Relaxed structures from a DFT study of these cases:
- an O vacancy with added 2 H near the interface of amorphous SiO2 on amorphous InGaZnO4 (model 2)
- an O vacancy near the interface of amorphous SiO2 on amorphous InGaZnO4 (model 2)

They can include metastable forms and reference structures, such as a clean host or a free molecule. Learned potentials proposed many of the starting structures, and made any amorphous part.

A periodic cell (Ga20H2In20O149Si35Zn20, charge +4), relaxed in HSE06:
246
Lattice="11 0 0 0 11 0 0 0 26.7144" pbc="T T T"
In 10.909 9.041 0.02
O 6.947 1.532 0.232
Zn 8.997 1.215 0.301
In 8.524 5.961 0.413
O 7.279 4.091 0.557
O 6.672 6.899 0.616
Zn 10.702 3.538 0.827
O 6.709 9.502 0.76
O 9.647 10.51 0.929
Zn 5.846 0.232 1.028
Ga 2.422 10.552 1.014
Zn 2.558 7.534 1.164
O 9.602 7.755 1.19
O 3.927 6.303 1.68
O 1.347 9.166 1.713
O 4.142 10.969 1.719
O 9.459 2.395 1.861
Zn 2.331 2.534 1.909
O 1.548 0.848 2.082
O 1.015 4.058 2.165
In 8.361 9.283 2.234
O 9.119 5.336 2.286
Zn 10.519 0.729 2.496
Zn 10.628 6.683 2.524
In 5.686 6.644 2.595
In 7.897 3.459 2.715
O 3.614 3.412 2.918
O 1.46 6.881 2.913
In 2.818 5.284 3.201
O 6.584 2.019 3.375
O 7.427 7.656 3.383
Ga 4.521 10.274 3.426
O 8.923 10.806 3.519
Ga 1.645 8.619 3.62
O 6.349 10.223 3.65
O 6.745 5.097 3.677
O 3.52 8.764 3.679
In 0.07 3.63 3.968
Ga 8.446 6.003 3.988
Zn 4.802 2.427 4.053
O 0.157 1.637 4.24
Ga 7.333 0.685 4.445
Zn 1.898 0.824 4.375
O 4.428 6.272 4.414
O 3.858 0.632 4.479
O 9.14 4.093 4.502
O 10.015 6.812 4.511
O 0.923 10.015 4.601
O 1.562 4.693 5.105
Zn 6.886 8.708 5.088
Zn 10.054 0.083 5.17
Ga 5.71 5.167 5.375
Ga 3.715 7.719 5.467
O 1.802 7.791 5.537
O 8.624 1.366 5.639
O 4.561 3.671 5.604
O 5.045 9.014 5.923
O 6.698 6.744 6.095
O 8.316 9.582 6.084
O 6.182 0.961 6.213
O 2.333 1.838 6.235
Ga 2.772 3.646 6.155
In 0.245 6.395 6.183
In 4.336 0.054 6.506
In 9.009 3.252 6.482
O 7.025 4.249 6.453
Ga 1.115 9.492 6.463
O 0.019 10.982 6.908
O 4.011 6.683 7.05
O 9.557 5.34 7.16
Zn 7.878 0.4 7.289
Zn 6.163 2.686 7.296
O 2.73 9.875 7.253
Ga 0.887 1.515 7.401
O 10.895 3.055 7.39
Ga 7.737 5.816 7.354
O 10.89 8.33 7.439
Zn 5.592 7.781 7.481
Ga 9.069 8.84 7.555
O 2.849 4.112 7.91
O 8.045 2.269 8.165
O 1.105 6.117 8.205
Ga 3.01 5.936 8.383
O 8.204 7.436 8.368
O 4.458 0.618 8.581
Zn 10.981 4.536 8.669
O 8.426 10.135 8.77
Zn 3.379 2.493 8.873
O 1.692 1.46 9.046
O 5.46 8.781 9.047
O 5.476 3.049 9.061
O 7.185 5.299 9.099
Ga 0.685 7.817 9.246
In 3.565 9.72 9.17
O 2.611 7.752 9.606
Ga 8.624 2.69 9.848
Ga 8.722 6.189 9.839
O 4.141 5.689 9.878
Ga 5.68 4.645 9.955
O 0.546 9.563 10.035
Zn 9.9 10.596 10
O 10.01 1.525 10.103
O 9.496 4.388 10.177
O 10.33 7.088 10.241
In 7.127 9.005 10.214
In 5.322 1.324 10.427
Ga 0.73 2.02 10.478
O 3.728 2.606 10.843
O 1.095 3.817 10.861
O 3.499 10.572 11.064
O 7.435 2.096 11.185
Ga 3.648 7.08 11.154
O 7.895 7.187 11.19
O 6.141 10.606 11.338
O 8.784 9.788 11.53
Ga 2.81 3.927 11.624
O 6.019 4.715 11.79
In 1.574 10.118 11.758
O 5.262 7.797 11.862
O 0.895 1.084 12.021
Zn 10.629 4.623 11.971
In 9.687 7.954 12.234
O 2.971 5.69 12.278
O 2.694 8.324 12.389
In 7.705 0.361 12.494
In 4.501 9.61 12.638
Zn 6.986 3.344 12.744
In 6.681 6.444 12.73
O 10.781 6.302 12.855
Zn 1.492 6.975 13.176
O 0.214 9.167 13.294
O 2.842 3.344 13.39
O 6.287 1.752 13.594
O 10.548 3.273 13.608
O 8.217 4.478 13.735
In 1.303 1.958 13.822
O 8.179 7.537 13.855
O 2.182 10.803 13.9
O 5.439 10.415 14.223
O 8.583 0.15 14.325
In 3.553 5.018 14.266
O 5.366 6.145 14.433
Si 1.027 9.887 14.515
Si 9.4 3.822 14.621
Si 5.619 0.891 14.798
O 2.226 6.401 15.071
O 0.012 10.886 15.322
O 4.268 1.538 15.426
Si 8.14 7.826 15.436
O 4.052 8.225 15.441
Si 9.459 10.534 15.448
O 8.714 2.62 15.539
O 1.468 8.828 15.638
O 1.75 2.47 15.719
Si 5.309 7.237 15.659
O 10.083 4.741 15.816
O 6.6 8.153 15.813
O 9.15 9.025 15.845
Si 2.583 7.731 15.918
O 6.641 0.919 16.096
Si 3.224 2.411 16.26
O 3.914 3.984 16.268
Si 7.971 1.648 16.538
O 8.502 6.648 16.462
O 9.138 0.4 16.976
O 5.007 6.318 16.96
Si 9.502 5.564 17.058
Si 4.792 4.795 17.405
O 6.225 4.116 17.542
O 2.671 7.56 17.517
O 3.084 1.971 17.826
O 0.419 1.321 17.98
O 7.822 2.233 18.018
O 10.607 6.326 18.014
O 8.723 4.683 18.165
Si 10.139 0.468 18.378
Si 7.476 3.73 18.471
Si 1.747 1.92 18.719
O 4.02 4.735 18.805
O 10.529 9.942 18.837
Si 2.756 7.979 19.04
O 1.378 3.365 19.331
O 3.024 9.537 19.381
Si 0.044 6.588 19.514
O 1.268 7.602 19.596
O 9.412 1.102 19.68
O 3.814 7.125 19.884
O 2.038 0.94 19.969
O 7.151 3.751 20.037
Si 3.97 5.551 20.196
O 10.055 7.785 20.364
Si 10.662 9.42 20.371
O 0.146 5.33 20.482
Si 2.418 10.503 20.525
Si 1.319 4.195 20.709
O 2.699 4.977 21
O 5.328 5.405 21.021
H 9.358 7.605 21.026
O 1.064 9.765 21.067
Si 9.179 0.686 21.226
Si 6.597 4.485 21.35
O 9.538 10.094 21.298
O 7.619 0.743 21.681
O 3.438 10.797 21.747
O 7.792 5.432 21.92
O 1.012 3.248 21.95
O 10.047 1.558 22.226
O 6.081 3.295 22.329
O 5.815 9.769 22.375
Si 6.919 10.874 22.819
Si 4.463 10.502 22.905
Si 0.103 2.482 23.035
O 8.382 7.893 22.972
Si 7.862 6.354 23.259
O 5.559 0.89 23.359
Si 5.566 2.637 23.675
O 10.286 3.578 23.879
O 6.401 6.182 23.904
O 7.93 10.324 23.919
O 1.018 1.569 24.005
O 4.065 2.977 24.14
O 9.011 5.797 24.236
O 3.787 9.895 24.191
O 0.742 5.736 24.283
H 5.919 6.904 24.33
Si 8.715 8.889 24.277
O 2.986 7.368 24.587
Si 10.344 4.988 24.652
O 6.639 2.929 24.827
O 10.204 9.078 24.755
Si 3.78 8.627 25.246
Si 1.946 6.274 25.256
O 5.365 8.238 25.39
O 7.902 8.179 25.501
Si 1.078 1.41 25.637
Si 3.499 3.452 25.623
O 2.862 4.932 25.594
O 2.349 2.405 26.15
O 1.418 10.911 26.131
O 10.718 1.996 26.255
O 10.108 4.891 26.256
Si 6.414 3.009 26.464
O 1.25 7.033 26.492
Si 6.592 8.261 26.454
O 4.789 3.244 26.607
O 3.297 9.07 26.684

A periodic cell (Ga20H2In20O149Si35Zn20, charge +2), relaxed in HSE06:
246
Lattice="11 0 0 0 11 0 0 0 26.7144" pbc="T T T"
O 6.985 1.377 0.107
O 3.357 9.026 0.094
In 10.976 8.975 0.1
In 8.356 5.728 0.167
Zn 9.005 1.141 0.298
O 7.218 3.903 0.556
Zn 10.643 3.526 0.713
O 6.721 6.931 0.736
O 6.654 9.462 1.041
O 9.718 10.487 0.965
Zn 5.869 0.225 1.097
Ga 2.47 10.53 1.094
Zn 2.598 7.53 1.232
O 9.667 7.744 1.237
O 3.966 6.306 1.749
O 9.457 2.364 1.815
Zn 2.263 2.568 1.837
O 1.376 9.163 1.795
O 4.161 10.994 1.8
O 1.566 0.844 2.146
O 0.933 4.072 2.086
O 9.041 5.29 2.122
In 8.46 9.201 2.263
Zn 10.673 6.538 2.374
Zn 10.519 0.716 2.493
In 5.729 6.679 2.628
In 7.866 3.418 2.653
O 1.47 6.843 2.928
O 3.515 3.381 2.959
In 2.856 5.292 3.244
O 6.548 1.974 3.34
O 7.468 7.636 3.472
Ga 4.507 10.268 3.493
O 8.901 10.789 3.526
O 6.736 5.075 3.674
Ga 1.596 8.589 3.658
O 3.479 8.773 3.745
O 6.307 10.198 3.8
In 0.067 3.631 3.915
Ga 8.473 5.966 3.874
Zn 4.769 2.417 4.041
Zn 1.873 0.823 4.338
O 0.13 1.645 4.256
Ga 7.314 0.662 4.441
O 9.12 4.058 4.424
O 4.435 6.292 4.447
O 10.067 6.702 4.418
O 3.821 0.642 4.517
O 0.873 10.011 4.628
O 1.542 4.674 5.107
Zn 6.863 8.694 5.146
Zn 10.036 0.087 5.176
Ga 5.711 5.166 5.371
Ga 3.689 7.74 5.486
O 8.586 1.352 5.633
O 4.538 3.68 5.595
O 1.758 7.793 5.553
O 5.006 9.027 5.989
In 0.225 6.379 6.147
O 8.304 9.575 6.12
Ga 2.756 3.644 6.172
O 6.632 6.739 6.164
O 6.146 0.982 6.263
O 2.32 1.839 6.29
In 8.984 3.246 6.425
O 7.015 4.237 6.449
In 4.292 0.083 6.536
Ga 1.07 9.507 6.486
O 10.98 0.001 6.94
O 9.528 5.333 7.105
O 3.94 6.699 7.053
Zn 7.838 0.391 7.298
Zn 6.139 2.695 7.319
O 2.678 9.899 7.275
Ga 0.865 1.521 7.438
O 10.844 3.041 7.389
Ga 7.715 5.803 7.365
Zn 5.529 7.762 7.521
O 10.856 8.348 7.47
Ga 9.032 8.842 7.603
O 2.798 4.139 7.925
O 8.046 2.275 8.147
O 1.044 6.123 8.194
Ga 2.948 5.973 8.391
O 8.196 7.408 8.387
O 4.387 0.641 8.604
Zn 10.925 4.552 8.61
O 8.371 10.134 8.802
Zn 3.309 2.544 8.93
O 5.391 3.082 9.049
O 1.62 1.506 9.118
O 7.18 5.263 9.116
O 5.411 8.771 9.079
In 3.526 9.728 9.184
Ga 0.65 7.84 9.259
O 2.56 7.764 9.568
Ga 8.612 2.722 9.818
O 4.154 5.779 9.832
Ga 8.698 6.203 9.857
Ga 5.634 4.67 9.959
Zn 9.854 10.584 10.01
O 9.505 4.409 10.14
O 0.522 9.596 10.08
O 9.947 1.521 10.243
O 10.309 7.106 10.266
In 7.034 8.976 10.308
In 5.26 1.343 10.429
Ga 0.679 2.019 10.586
O 3.709 2.663 10.91
O 1.062 3.809 10.95
O 7.356 2.189 11.093
Ga 3.687 7.11 11.141
O 3.493 10.61 11.064
O 7.872 7.156 11.226
O 6.122 10.656 11.322
O 8.748 9.752 11.526
Ga 2.758 3.926 11.738
O 5.885 4.791 11.8
In 1.581 10.148 11.785
Zn 10.603 4.708 11.93
O 5.295 7.88 11.88
O 0.939 1.128 12.163
O 2.986 5.723 12.262
In 9.647 7.972 12.275
O 2.716 8.307 12.297
In 7.72 0.452 12.371
Zn 6.878 3.397 12.663
In 4.43 9.677 12.719
In 6.675 6.459 12.809
O 10.77 6.337 12.871
Zn 1.437 7.131 13.194
O 0.323 9.072 13.371
O 6.296 1.777 13.479
O 2.638 3.503 13.533
O 10.331 3.39 13.597
O 8.059 4.694 13.569
O 2.443 10.527 13.836
In 1.02 2.142 13.947
O 8.162 7.595 13.898
O 8.899 0.598 13.956
O 5.53 10.451 14.238
In 3.491 5.226 14.264
O 5.281 6.377 14.491
Si 1.149 9.902 14.531
Si 9.165 4.017 14.552
Si 5.668 0.97 14.737
O 0.17 0.112 15.041
O 4.261 1.674 15.143
O 2.196 6.611 15.13
Si 9.54 10.932 15.226
Si 8.209 8.085 15.433
O 8.334 2.986 15.495
O 9.107 9.409 15.497
O 9.902 4.946 15.683
O 1.755 2.49 15.799
Si 5.326 7.357 15.81
O 4.036 8.333 15.838
O 1.453 9.009 15.847
O 6.659 8.223 15.918
O 6.614 1.095 16.067
Si 3.309 2.546 16.065
O 3.955 4.14 16.138
Si 2.514 7.845 16.13
Si 7.984 1.806 16.53
O 9.199 0.742 16.585
O 8.857 7.119 16.558
Si 9.484 5.725 17.011
O 5.125 6.345 17.065
Si 4.723 4.838 17.44
O 3.499 2.148 17.624
O 2.408 7.521 17.733
O 6.031 4.022 17.804
O 8.485 4.954 18.027
O 10.797 6.013 17.975
O 1.142 0.869 18.133
O 7.92 2.367 18.053
Si 7.452 3.82 18.536
Si 2.342 1.86 18.671
O 3.746 4.866 18.715
O 10.552 9.684 18.703
Si 0.161 0.141 19.149
O 1.553 3.143 19.253
Si 2.501 7.953 19.259
Si 10.835 6.33 19.532
O 3.026 9.433 19.534
O 9.945 0.968 19.837
O 0.874 7.753 19.847
O 3.165 1.1 19.851
O 9.606 7.322 19.983
Si 10.397 8.745 20.009
O 7.312 3.899 20.146
Si 3.803 5.415 20.233
O 3.308 6.952 20.188
O 0.28 5.112 20.447
O 1.075 10.739 20.476
Si 2.699 10.711 20.493
Si 1.36 3.884 20.668
O 5.272 5.393 20.839
O 2.757 4.555 21.112
Si 9.463 0.31 21.229
O 9.882 9.678 21.221
H 7.501 8.711 21.279
O 7.846 0.233 21.38
Si 6.481 4.482 21.408
O 0.89 2.8 21.746
O 3.286 10.579 21.952
Si 7.243 9.888 22.078
O 5.83 3.271 22.258
O 7.407 5.423 22.306
O 10.038 1.084 22.523
O 5.722 9.889 22.501
Si 0.177 2.16 23.047
Si 4.412 10.643 23.097
O 8.254 7.714 23.338
O 4.911 1.12 23.462
O 9.735 5.718 23.501
Si 8.163 6.083 23.568
O 8.161 10.099 23.594
Si 5.308 2.675 23.655
H 8.645 10.939 23.652
O 10.505 3.348 23.866
O 1.184 1.374 24.031
O 3.96 3.387 24.226
O 3.802 9.862 24.34
O 1.136 5.449 24.369
Si 10.636 4.839 24.491
Si 8.827 8.723 24.453
O 6.493 2.861 24.754
O 3.141 7.283 24.766
O 10.333 8.973 24.803
O 7.548 5.764 24.983
Si 2.098 6.213 25.439
Si 3.888 8.607 25.363
O 5.476 8.32 25.507
Si 1.133 1.336 25.675
Si 3.502 3.489 25.78
O 8.005 8.567 25.804
O 10.134 4.831 26.039
O 2.967 4.97 26.088
O 10.727 1.895 26.212
O 2.313 2.42 26.212
O 1.485 10.865 26.222
Si 6.388 2.848 26.386
O 1.256 7.03 26.546
Si 6.628 8.309 26.613
O 4.777 3.008 26.683

A periodic cell (Ga20H2In20O149Si35Zn20, charge +2), relaxed in HSE06:
246
Lattice="11 0 0 0 11 0 0 0 26.7144" pbc="T T T"
O 3.4 9.088 0.027
In 8.318 5.724 0.121
In 0.069 8.996 0.125
O 7.049 1.357 0.178
Zn 9.05 1.147 0.323
O 7.258 3.892 0.504
Zn 10.637 3.587 0.699
O 6.773 6.981 0.777
O 9.811 10.513 0.983
O 6.762 9.533 1.098
Ga 2.562 10.576 1.082
Zn 2.681 7.578 1.215
O 9.77 7.785 1.278
Zn 6.078 0.356 1.515
O 4.007 6.32 1.734
O 9.498 2.391 1.822
Zn 2.28 2.607 1.802
O 1.48 9.19 1.783
O 4.234 10.979 1.835
O 1.625 0.87 2.145
O 0.939 4.11 2.078
O 9.039 5.299 2.084
In 8.55 9.185 2.291
Zn 10.715 6.492 2.356
Zn 10.579 0.729 2.484
In 7.877 3.409 2.629
In 5.756 6.682 2.644
O 3.551 3.399 2.92
O 1.504 6.853 2.905
O 6.542 1.875 3.217
In 2.876 5.304 3.226
O 7.501 7.621 3.494
Ga 4.495 10.238 3.523
O 8.906 10.798 3.53
Ga 1.615 8.582 3.649
O 6.746 5.044 3.651
O 3.496 8.737 3.76
O 6.307 10.195 3.794
In 0.075 3.634 3.903
Ga 8.497 5.947 3.854
Zn 4.759 2.392 4.011
O 0.145 1.646 4.24
Zn 1.889 0.825 4.335
O 9.117 4.041 4.398
O 4.449 6.277 4.444
O 10.102 6.657 4.399
O 3.833 0.631 4.534
Ga 7.314 0.642 4.47
O 0.889 10.004 4.61
O 1.559 4.665 5.088
Zn 10.05 0.1 5.163
Zn 6.874 8.673 5.153
Ga 5.719 5.143 5.355
Ga 3.695 7.724 5.496
O 8.594 1.364 5.623
O 4.549 3.652 5.566
O 1.762 7.783 5.552
O 5.018 9.017 5.987
In 0.233 6.367 6.15
O 6.627 6.722 6.148
O 8.302 9.584 6.117
O 6.16 0.975 6.234
Ga 2.765 3.637 6.158
O 2.317 1.837 6.278
In 8.994 3.249 6.426
O 7.02 4.22 6.429
In 4.307 0.065 6.548
Ga 1.075 9.497 6.475
O 10.986 10.996 6.917
O 9.526 5.319 7.088
O 3.944 6.689 7.055
Zn 7.856 0.392 7.306
Zn 6.147 2.686 7.315
Ga 7.716 5.795 7.347
O 2.681 9.887 7.271
Ga 0.867 1.515 7.43
O 10.851 3.038 7.387
Zn 5.539 7.744 7.525
O 10.852 8.341 7.454
Ga 9.029 8.84 7.601
O 2.813 4.138 7.907
O 8.04 2.268 8.144
O 1.034 6.104 8.188
Ga 2.94 5.972 8.392
O 8.19 7.396 8.357
O 4.395 0.624 8.602
Zn 10.92 4.535 8.633
O 8.359 10.123 8.801
Zn 3.307 2.538 8.913
O 5.387 3.07 9.038
O 1.624 1.491 9.105
O 7.163 5.26 9.089
O 5.403 8.76 9.076
In 3.518 9.712 9.189
Ga 0.634 7.834 9.251
O 2.542 7.749 9.557
Ga 8.591 2.704 9.829
O 4.146 5.774 9.83
Ga 8.676 6.198 9.843
Ga 5.625 4.661 9.943
Zn 9.817 10.576 10.039
O 9.476 4.398 10.137
O 0.49 9.587 10.064
O 9.941 1.513 10.21
O 10.286 7.1 10.245
In 7.004 8.977 10.329
In 5.247 1.342 10.436
Ga 0.67 1.999 10.569
O 3.69 2.653 10.887
O 1.033 3.796 10.922
O 7.339 2.166 11.108
O 3.467 10.583 11.069
Ga 3.672 7.085 11.156
O 7.846 7.151 11.205
O 6.083 10.651 11.332
O 8.705 9.751 11.542
Ga 2.727 3.902 11.723
O 5.894 4.77 11.773
In 1.55 10.124 11.77
Zn 10.568 4.68 11.933
O 5.269 7.875 11.897
O 0.91 1.11 12.148
O 2.974 5.684 12.265
In 9.626 7.962 12.265
O 2.68 8.275 12.288
In 7.646 0.43 12.427
Zn 6.88 3.394 12.677
O 10.741 6.321 12.847
In 6.659 6.437 12.794
In 4.377 9.658 12.758
Zn 1.426 7.068 13.178
O 0.278 9.069 13.328
O 6.22 1.812 13.507
O 2.606 3.439 13.506
O 10.324 3.427 13.631
O 8.051 4.706 13.565
O 2.413 10.492 13.825
O 8.906 0.672 13.934
In 0.972 2.117 13.939
O 8.138 7.587 13.872
O 5.54 10.468 14.223
In 3.463 5.131 14.278
O 5.267 6.264 14.46
Si 1.109 9.866 14.507
Si 9.154 4.064 14.58
Si 5.624 0.98 14.767
O 0.141 0.077 15.034
O 2.153 6.534 15.08
O 4.197 1.599 15.235
Si 9.506 10.961 15.207
Si 8.147 8.103 15.398
O 8.998 9.458 15.442
O 8.316 3.022 15.507
O 9.85 5.016 15.717
O 4.001 8.26 15.694
O 1.676 2.439 15.8
Si 5.285 7.28 15.753
O 1.409 8.935 15.791
O 6.588 8.189 15.854
O 6.597 1.123 16.078
Si 3.214 2.458 16.145
Si 2.487 7.781 16.065
O 3.877 4.049 16.188
Si 7.97 1.838 16.535
O 9.174 0.763 16.572
O 8.802 7.199 16.562
Si 9.409 5.799 17.047
O 5.097 6.274 17.014
Si 4.662 4.792 17.452
O 2.471 7.468 17.644
O 3.31 2.022 17.701
O 5.942 3.946 17.862
O 8.325 5.019 17.962
O 7.919 2.393 18.065
O 10.627 6.135 18.07
O 0.94 0.776 18.358
Si 7.401 3.84 18.536
O 3.691 4.858 18.721
Si 2.158 1.816 18.783
O 10.141 9.734 19.032
Si 2.495 7.902 19.187
O 1.452 3.179 19.277
H 7.714 8.87 19.282
Si 0.014 0.042 19.432
O 2.819 9.47 19.397
Si 10.83 6.495 19.627
O 1.063 7.507 19.814
Si 9.055 8.871 19.86
O 2.952 1.087 19.999
O 9.853 1.081 20.001
O 3.599 7.098 20.037
O 7.334 3.928 20.157
Si 3.794 5.51 20.199
O 9.556 7.388 20.199
O 0.071 5.122 20.46
Si 2.573 10.612 20.515
Si 1.256 4.021 20.644
O 0.937 10.637 20.725
O 5.236 5.346 20.855
O 2.621 4.792 21.049
O 8.79 9.913 21.307
Si 9.218 0.774 21.401
Si 6.503 4.539 21.411
O 7.662 0.893 21.845
O 0.911 2.912 21.772
O 3.459 10.354 21.816
O 7.423 5.563 22.249
O 5.933 3.331 22.312
Si 7.462 10.34 22.319
O 5.994 9.794 22.375
O 10.083 1.205 22.661
Si 4.577 10.536 22.939
Si 0.254 2.315 23.102
O 5.07 1.036 23.236
O 8.24 7.905 23.313
O 9.739 5.894 23.53
Si 8.154 6.231 23.523
Si 5.387 2.587 23.616
O 8.244 10.324 23.845
O 10.526 3.49 23.885
H 8.847 0.083 23.964
O 1.257 1.506 24.063
O 4.008 3.211 24.216
O 4.005 9.827 24.233
O 1.165 5.553 24.351
Si 10.653 4.989 24.491
Si 8.884 8.776 24.519
O 3.252 7.31 24.743
O 6.543 2.717 24.754
O 10.398 9.014 24.821
O 7.525 5.879 24.925
Si 3.997 8.636 25.336
Si 2.191 6.253 25.404
O 5.576 8.365 25.555
Si 1.175 1.395 25.702
Si 3.57 3.469 25.758
O 8.095 8.563 25.87
O 10.15 4.939 26.04
O 3.067 4.976 25.976
O 10.751 1.942 26.209
O 1.542 10.922 26.219
O 2.346 2.472 26.268
Si 6.433 2.785 26.385
O 1.362 7.053 26.533
O 4.833 3.005 26.68
Si 6.699 8.381 26.684

A periodic cell (Ga20H2In20O149Si35Zn20), relaxed in HSE06:
246
Lattice="11 0 0 0 11 0 0 0 26.7144" pbc="T T T"
O 6.916 1.459 0.091
O 4.693 3.1 0.05
In 8.328 5.778 0.099
In 10.93 8.969 0.064
O 3.373 9.059 0.13
Zn 8.967 1.152 0.197
O 7.156 3.974 0.571
Zn 10.598 3.555 0.675
O 6.696 6.962 0.732
O 9.696 10.526 0.938
Zn 5.816 0.213 0.97
O 6.679 9.502 0.979
Ga 2.447 10.552 1.091
Zn 2.597 7.566 1.235
O 9.668 7.791 1.3
O 4.149 0.039 1.785
O 9.411 2.376 1.767
Zn 2.228 2.61 1.77
O 3.95 6.322 1.758
O 1.355 9.193 1.801
O 0.886 4.113 2.068
O 9.014 5.323 2.09
O 1.552 0.873 2.163
In 8.446 9.241 2.235
Zn 10.679 6.533 2.34
Zn 10.489 0.753 2.433
In 7.846 3.45 2.613
In 5.724 6.702 2.602
O 1.461 6.86 2.94
O 3.421 3.372 3.01
In 2.839 5.312 3.238
O 6.536 2.03 3.37
O 7.448 7.665 3.466
Ga 4.5 10.298 3.463
O 8.882 10.819 3.514
Ga 1.581 8.617 3.637
O 6.721 5.102 3.66
O 3.47 8.802 3.738
Ga 8.464 5.996 3.833
O 6.293 10.219 3.792
In 0.049 3.651 3.892
Zn 4.743 2.433 4.026
O 0.107 1.669 4.246
Zn 1.858 0.846 4.272
Ga 7.308 0.687 4.414
O 9.104 4.071 4.404
O 4.419 6.306 4.442
O 10.053 6.707 4.415
O 3.805 0.654 4.505
O 0.862 10.03 4.622
Zn 10.038 0.114 5.144
O 1.514 4.689 5.117
Zn 6.845 8.714 5.124
Ga 5.703 5.177 5.347
O 1.746 7.81 5.547
Ga 3.674 7.755 5.471
O 8.572 1.354 5.63
O 4.527 3.696 5.591
O 4.993 9.034 5.987
In 0.218 6.376 6.127
O 8.281 9.579 6.115
Ga 2.741 3.656 6.16
O 6.618 6.741 6.153
O 6.128 0.985 6.258
O 2.318 1.849 6.288
In 8.977 3.25 6.404
O 7.009 4.239 6.423
In 4.269 0.091 6.519
Ga 1.056 9.513 6.47
O 10.961 0.004 6.925
O 3.919 6.711 7.042
O 9.52 5.326 7.101
Zn 7.823 0.387 7.281
Zn 6.132 2.699 7.287
Ga 7.71 5.803 7.339
O 2.66 9.906 7.27
Ga 0.855 1.518 7.419
O 10.833 3.037 7.383
Zn 5.522 7.757 7.501
O 10.841 8.348 7.45
Ga 9.018 8.844 7.59
O 2.791 4.144 7.919
O 8.033 2.274 8.134
O 1.028 6.115 8.174
Ga 2.936 5.981 8.382
O 8.188 7.403 8.367
O 4.383 0.625 8.595
Zn 10.917 4.541 8.609
O 8.349 10.128 8.792
Zn 3.304 2.529 8.899
O 5.386 3.074 9.021
O 1.617 1.489 9.095
O 7.173 5.256 9.083
O 5.401 8.745 9.071
Ga 0.635 7.83 9.232
In 3.525 9.709 9.17
O 2.544 7.744 9.548
Ga 8.598 2.696 9.811
O 4.16 5.776 9.812
Ga 8.691 6.185 9.831
Ga 5.634 4.658 9.93
O 0.49 9.581 10.048
Zn 9.816 10.571 10.021
O 9.484 4.387 10.136
O 9.946 1.506 10.207
O 10.297 7.09 10.237
In 7.019 8.957 10.302
In 5.268 1.34 10.406
Ga 0.675 1.994 10.564
O 3.701 2.639 10.873
O 1.044 3.79 10.915
O 7.347 2.147 11.089
Ga 3.692 7.076 11.144
O 3.473 10.564 11.054
O 7.864 7.134 11.195
O 6.091 10.639 11.293
O 8.714 9.726 11.52
Ga 2.74 3.892 11.707
In 1.558 10.111 11.748
O 5.915 4.754 11.758
Zn 10.575 4.653 11.939
O 5.29 7.86 11.883
O 0.929 1.098 12.136
O 3.007 5.669 12.254
In 9.652 7.946 12.254
O 2.696 8.258 12.274
In 7.641 0.395 12.419
Zn 6.909 3.376 12.656
In 4.385 9.638 12.741
O 10.775 6.304 12.83
In 6.691 6.418 12.781
Zn 1.462 7.035 13.177
O 0.305 9.06 13.3
O 6.248 1.798 13.489
O 2.628 3.426 13.484
O 8.094 4.668 13.542
O 10.348 3.373 13.606
O 2.44 10.485 13.796
O 8.924 0.574 13.91
In 1.013 2.087 13.941
O 8.187 7.547 13.857
O 5.588 10.45 14.171
In 3.509 5.099 14.271
O 5.319 6.234 14.429
Si 1.141 9.848 14.483
Si 9.18 4.004 14.568
Si 5.652 0.954 14.744
O 0.173 0.057 15.012
O 2.206 6.511 15.061
O 4.217 1.56 15.189
Si 9.538 10.898 15.197
Si 8.213 8.035 15.398
O 9.088 9.377 15.438
O 8.329 2.953 15.465
O 4.058 8.247 15.607
O 9.893 4.928 15.704
Si 5.337 7.262 15.717
O 1.46 8.906 15.745
O 1.736 2.438 15.784
O 6.645 8.163 15.82
Si 2.554 7.77 16.035
O 6.613 1.079 16.055
Si 3.273 2.435 16.136
O 3.963 4.017 16.145
O 9.191 0.71 16.541
Si 7.991 1.785 16.523
O 8.83 7.085 16.534
O 5.129 6.261 16.969
Si 9.493 5.717 17.054
Si 4.733 4.771 17.426
O 2.585 7.49 17.605
O 3.412 2.011 17.677
O 6.037 3.966 17.823
O 7.941 2.336 18.039
O 8.451 4.928 18.01
O 10.771 6.054 17.985
O 1.089 0.746 18.32
Si 7.467 3.779 18.56
O 3.74 4.825 18.669
Si 2.287 1.759 18.794
O 10.429 9.607 18.847
Si 2.618 7.886 19.167
O 1.592 3.119 19.301
H 7.994 9.002 19.373
O 2.985 9.433 19.405
Si 0.133 10.972 19.372
Si 10.95 6.428 19.56
O 1.21 7.408 19.769
Si 9.361 8.885 19.89
O 9.957 0.929 19.974
O 3.14 1.036 19.968
O 3.741 7.069 19.971
O 9.686 7.302 20.071
O 7.342 3.807 20.17
Si 3.871 5.482 20.152
O 0.168 5.053 20.395
Si 2.705 10.583 20.518
Si 1.355 3.977 20.65
O 1.094 10.618 20.661
O 5.319 5.298 20.766
O 2.708 4.793 21.026
O 9.537 9.735 21.281
Si 9.416 0.367 21.402
Si 6.501 4.434 21.412
O 7.852 0.633 21.698
O 1.048 2.926 21.823
O 3.478 10.341 21.886
O 5.767 3.281 22.288
O 7.402 5.405 22.296
O 10.251 1.107 22.564
O 5.927 10.197 22.855
Si 7.264 0.08 23.112
Si 0.295 2.224 23.058
Si 4.413 10.694 23.138
O 8.247 7.76 23.288
O 4.545 1.274 23.474
O 9.711 5.724 23.48
Si 8.151 6.15 23.524
Si 5.141 2.767 23.671
O 10.577 3.38 23.904
O 8.391 10.267 23.923
H 7.002 1.218 23.961
O 1.317 1.483 24.081
O 3.845 3.555 24.28
O 1.115 5.533 24.387
Si 8.847 8.787 24.393
O 3.757 9.926 24.385
Si 10.626 4.886 24.472
O 6.304 3.015 24.794
O 3.12 7.333 24.813
O 10.38 8.757 24.818
O 7.518 5.782 24.935
Si 3.881 8.661 25.376
Si 2.05 6.286 25.467
O 5.47 8.368 25.501
Si 1.141 1.386 25.689
Si 3.434 3.592 25.84
O 8.057 8.449 25.792
O 10.116 4.88 26.032
O 10.717 1.913 26.218
O 2.88 5.053 26.186
O 1.492 10.917 26.237
O 2.272 2.497 26.314
Si 6.293 2.936 26.41
O 1.225 7.086 26.598
Si 6.66 8.322 26.561
